Relaxed structures: R-3m Sr3P2O8(0001) on P-3m1 SnS2(0001)

3 cells of Sr3P2O8(0001) on 7 of SnS2(0001), with [1-100] along [5-4-10]; the film is strained by +4.3% and +4.3% in the plane and −2.1% along its normal. The learned potential PET-MAD placed the film on the substrate, for up to three pairs of terminations. DFT then relaxed up to 6 Å on each side of the interface, with the rest of the substrate held and the rest of the film rigid, and the same atoms of each slab alone.

The strained slab of R-3m Sr3P2O8(0001) alone (72 O, 18 P and 27 Sr atoms), relaxed in r2SCAN+rVV10:
117
Lattice="-1.832 9.5192 0 -7.3279 -6.3461 0 0 0 30.72" pbc="T T F"
Sr -6.932 1.3 6.591
Sr -1.436 2.358 6.591
Sr -5.1 6.589 6.591
O -6.931 -5.848 6.963
O -5.795 -3.588 6.957
O -8.07 -1.471 6.962
O -5.099 -0.559 6.963
O -2.575 -0.414 6.962
O -3.963 1.7 6.957
O -6.238 3.817 6.962
O -3.268 4.729 6.963
O -2.131 6.989 6.957
P -3.879 0.244 7.487
P -7.543 4.475 7.487
P -2.047 5.532 7.487
Sr -6.321 -1.876 8.847
O -6.932 1.305 8.837
O -1.437 2.362 8.837
Sr -4.489 3.412 8.847
O -5.1 6.593 8.837
Sr -2.657 8.701 8.847
O -3.878 0.248 9.025
O -7.542 4.479 9.025
O -2.046 5.536 9.025
P -6.932 1.302 10.371
P -1.436 2.36 10.371
P -5.1 6.59 10.371
O -7.626 -3.046 10.856
O -4.651 -2.414 10.856
O -6.686 -0.154 10.854
O -1.19 0.903 10.854
O -8.315 1.817 10.856
O -5.794 2.242 10.856
O -2.819 2.875 10.856
O -4.854 5.134 10.854
O -3.962 7.531 10.856
Sr -3.878 0.243 11.407
Sr -7.542 4.474 11.407
Sr -2.046 5.532 11.407
Sr -6.321 -1.871 12.872
Sr -4.489 3.418 12.872
Sr -2.657 8.706 12.872
O -7.4 -4.552 13.437
O -4.438 -3.825 13.439
O -3.458 -1.466 13.437
O -8.102 0.406 13.439
O -5.568 0.736 13.437
O -2.606 1.463 13.439
O -7.122 2.765 13.437
O -1.626 3.822 13.437
O -3.736 6.025 13.437
P -6.93 1.303 13.943
P -1.434 2.36 13.943
P -5.098 6.591 13.943
O -6.317 -1.869 15.249
O -4.485 3.419 15.249
O -2.653 8.708 15.249
Sr -3.879 0.243 15.361
Sr -7.543 4.473 15.361
Sr -2.047 5.531 15.361
O -6.928 1.304 15.472
O -1.433 2.362 15.472
O -5.096 6.593 15.472
P -6.319 -1.87 16.777
P -4.487 3.418 16.777
P -2.655 8.707 16.777
O -6.125 -3.333 17.284
O -7.683 -1.307 17.282
O -5.151 -0.969 17.284
O -2.187 -0.25 17.282
O -4.293 1.956 17.284
O -8.815 3.262 17.284
O -5.851 3.981 17.282
O -3.319 4.319 17.284
O -2.461 7.244 17.284
Sr -6.931 1.301 17.849
Sr -1.435 2.358 17.849
Sr -5.099 6.589 17.849
Sr -3.878 0.244 19.314
Sr -7.542 4.475 19.314
Sr -2.046 5.533 19.314
O -7.46 -2.814 19.862
O -4.938 -2.388 19.862
O -6.569 -0.417 19.861
O -1.073 0.64 19.861
O -8.602 1.843 19.862
O -5.628 2.474 19.862
O -3.106 2.901 19.862
O -4.737 4.871 19.861
O -3.796 7.763 19.862
P -6.322 -1.873 20.346
P -4.49 3.416 20.346
P -2.658 8.704 20.346
O -3.879 0.241 21.689
O -7.543 4.472 21.689
O -2.047 5.529 21.689
O -6.322 -1.871 21.879
Sr -6.932 1.296 21.881
Sr -1.436 2.354 21.881
O -4.49 3.418 21.879
Sr -5.1 6.585 21.881
O -2.659 8.706 21.879
P -3.879 0.242 23.229
P -7.543 4.473 23.229
P -2.047 5.53 23.229
O -7.02 -4.398 23.752
O -3.784 -1.216 23.753
O -8.161 -0.003 23.753
O -5.188 0.891 23.752
O -2.665 1.055 23.753
O -7.448 3.015 23.753
O -1.952 4.072 23.753
O -6.329 5.285 23.753
O -3.356 6.179 23.752
Sr -6.32 -1.882 24.128
Sr -4.488 3.406 24.128
Sr -2.656 8.695 24.128
